Relaxed structures: C2/c BiO2(100) on P63mc ZnO(11-20)

1 cell of BiO2(100) on 1 of ZnO(11-20), with [010] along [0001]; the film is strained by +0.7% and +0.6% in the plane and −0.4% along its normal. The learned potential PET-MAD placed the film on the substrate, for up to three pairs of terminations. DFT then relaxed up to 6 Å on each side of the interface, with the rest of the substrate held and the rest of the film rigid, and the same atoms of each slab alone.

The interface (16 Bi, 60 O and 28 Zn atoms), relaxed in r2SCAN+rVV10:
104
Lattice="5.2019 0 0 0 5.5981 0 0 0 60.48" pbc="T T F"
O 3.242 0.98 7.918
O 0.642 4.628 7.921
Zn 5.065 0.711 8.164
Zn 2.465 4.895 8.166
O 0.631 1.843 9.54
Zn 2.601 1.911 9.489
Zn 0 3.692 9.487
O 3.232 3.761 9.539
O 3.218 0.95 11.136
O 0.618 4.651 11.137
Zn 5.193 0.916 11.17
Zn 2.592 4.683 11.171
O 0.627 1.866 12.759
Zn 2.603 1.866 12.759
Zn 0.002 3.732 12.759
O 3.228 3.732 12.759
Zn 0.002 0.933 14.375
O 3.228 0.933 14.375
O 0.627 4.665 14.375
Zn 2.603 4.665 14.375
O 0.627 1.866 15.991
Zn 2.603 1.866 15.991
Zn 0.002 3.732 15.991
O 3.228 3.732 15.991
Zn 0.002 0.933 17.607
O 3.228 0.933 17.607
O 0.627 4.665 17.607
Zn 2.603 4.665 17.607
O 0.627 1.866 19.223
Zn 2.603 1.866 19.223
Zn 0.002 3.732 19.223
O 3.228 3.732 19.223
Zn 0.002 0.933 20.839
O 3.228 0.933 20.839
O 0.627 4.665 20.839
Zn 2.603 4.665 20.839
O 0.627 1.866 22.455
Zn 2.603 1.866 22.455
Zn 0.002 3.732 22.455
O 3.228 3.732 22.455
Zn 2.588 4.693 24.019
Zn 0.004 0.943 24.084
O 3.23 0.946 24.076
O 0.619 4.668 24.084
O 3.248 3.734 25.593
O 0.635 1.865 25.698
Zn 2.607 1.886 25.69
Zn 0.013 3.733 25.719
Zn 2.562 4.748 27.085
O 3.256 0.965 27.324
Zn 0.035 0.95 27.371
O 0.624 4.664 27.368
O 3.275 3.784 28.618
O 0.729 1.892 28.89
Zn 2.615 2.006 28.875
Zn 5.164 3.604 28.957
Bi 2.51 5.031 30.329
O 3.386 1.464 30.707
O 4.522 4.377 30.821
O 1.127 0.712 31.992
O 1.867 3.67 31.998
Bi 2.759 1.867 32.668
Bi 0.093 4.656 32.743
O 3.686 0.176 33.534
O 4.388 2.941 33.522
O 1.9 2.316 34.519
O 0.938 5.078 34.594
Bi 0.223 1.405 35.617
Bi 2.666 4.206 35.619
O 1.885 0.496 36.709
O 1.002 3.297 36.706
O 3.715 2.683 37.676
O 4.376 5.481 37.678
Bi 2.746 0.997 38.534
Bi 0.143 3.795 38.535
O 1.119 2.114 39.392
O 1.774 4.911 39.393
O 3.61 1.5 40.358
O 4.484 4.295 40.361
Bi 0.065 0.583 41.453
Bi 2.824 3.38 41.451
O 4.486 2.471 42.544
O 3.603 5.272 42.541
O 1.775 1.858 43.513
O 1.114 4.658 43.511
Bi 2.744 0.172 44.369
Bi 0.145 2.972 44.369
O 4.375 1.288 45.228
O 3.72 4.089 45.227
O 1.883 0.672 46.195
O 1.009 3.475 46.193
Bi 2.666 2.558 47.288
Bi 0.223 5.355 47.286
O 0.997 1.655 48.416
O 1.907 4.46 48.359
O 3.679 1.049 49.321
O 4.351 3.783 49.285
Bi 0.083 2.108 50.218
Bi 2.802 4.944 50.165
O 1.028 0.323 50.931
O 1.653 3.375 51.039
O 3.653 5.288 51.998
O 4.58 2.611 52.069
Bi 0.322 4.475 52.526

The strained slab of C2/c BiO2(100) alone (16 Bi and 32 O atoms), relaxed in r2SCAN+rVV10:
48
Lattice="5.2019 0 0 0 5.5981 0 0 0 35.84" pbc="T T F"
Bi 2.577 5.112 6.87
O 3.521 1.375 7.316
O 4.425 4.282 7.402
O 1.256 0.601 8.35
O 1.849 3.65 8.439
Bi 2.82 1.889 9.158
Bi 0.093 4.639 9.216
O 3.753 0.213 10.086
O 4.405 2.954 10.076
O 1.89 2.326 10.958
O 0.994 5.114 11.023
Bi 0.233 1.413 12.086
Bi 2.675 4.214 12.088
O 1.895 0.504 13.179
O 1.012 3.305 13.175
O 3.725 2.691 14.145
O 4.386 5.489 14.147
Bi 2.756 1.005 15.003
Bi 0.153 3.803 15.004
O 1.129 2.122 15.861
O 1.784 4.919 15.862
O 3.62 1.508 16.828
O 4.494 4.303 16.83
Bi 0.075 0.591 17.922
Bi 2.833 3.388 17.921
O 4.496 2.478 19.013
O 3.613 5.28 19.01
O 1.785 1.866 19.982
O 1.124 4.666 19.98
Bi 2.754 0.18 20.838
Bi 0.155 2.98 20.838
O 4.385 1.296 21.697
O 3.73 4.097 21.696
O 1.893 0.68 22.664
O 1.019 3.483 22.662
Bi 2.675 2.566 23.757
Bi 0.233 5.363 23.755
O 1.917 4.468 24.828
O 1.006 1.663 24.885
O 3.689 1.057 25.79
O 4.361 3.791 25.754
Bi 2.812 4.952 26.634
Bi 0.093 2.115 26.687
O 1.038 0.331 27.4
O 1.663 3.382 27.508
O 4.59 2.619 28.538
O 3.663 5.296 28.468
Bi 0.332 4.482 28.995
